Relaxed crystal structures

Co3Al (Fm-3m), relaxed in r2SCAN:
{"group": "Fm-3m", "cell": {"a": 5.656}, "sites": [["Co", "4a", 0, 0, 0], ["Co", "8c", 0.25, 0.25, 0.25], ["Al", "4b", 0.5, 0.5, 0.5]]}

Mn3Al (I4/mmm), relaxed in r2SCAN:
{"group": "I4/mmm", "cell": {"a": 3.84, "c": 7.268}, "sites": [["Mn", "2a", 0, 0, 0], ["Mn", "4d", 0, 0.5, 0.25], ["Al", "2b", 0, 0, 0.5]]}

Mn3Al (Immm), no spin, relaxed in r2SCAN:
{"group": "Immm", "cell": {"a": 2.828, "b": 3.962, "c": 7.895}, "sites": [["Mn", "2a", 0, 0, 0], ["Mn", "4j", 0.5, 0, 0.2399], ["Al", "2c", 0.5, 0.5, 0]]}

Pu3Al (Pm-3m), relaxed in r2SCAN:
{"group": "Pm-3m", "cell": {"a": 4.645}, "sites": [["Pu", "3c", 0, 0.5, 0.5], ["Al", "1a", 0, 0, 0]]}
